Relaxed crystal structures

Bi2P4O13 (C2/c), relaxed in r2SCAN:
{"group": "C2/c", "cell": {"a": 12.035, "b": 6.906, "c": 13.291, "beta": 106.4}, "sites": [["Bi", "8f", 0.1963, -0.0003, 0.0597], ["P", "8f", 0.0105, 0.3569, 0.3632], ["P", "8f", 0.2303, 0.4942, 0.1592], ["O", "4e", 0, 0.267, 0.25], ["O", "8f", 0.0018, 0.1941, 0.4343], ["O", "8f", 0.0966, 0.4994, 0.1569], ["O", "8f", 0.112, 0.4926, 0.3935], ["O", "8f", 0.1999, 0.0061, 0.7272], ["O", "8f", 0.2476, 0.1802, 0.9025], ["O", "8f", 0.249, 0.3276, 0.5988]]}
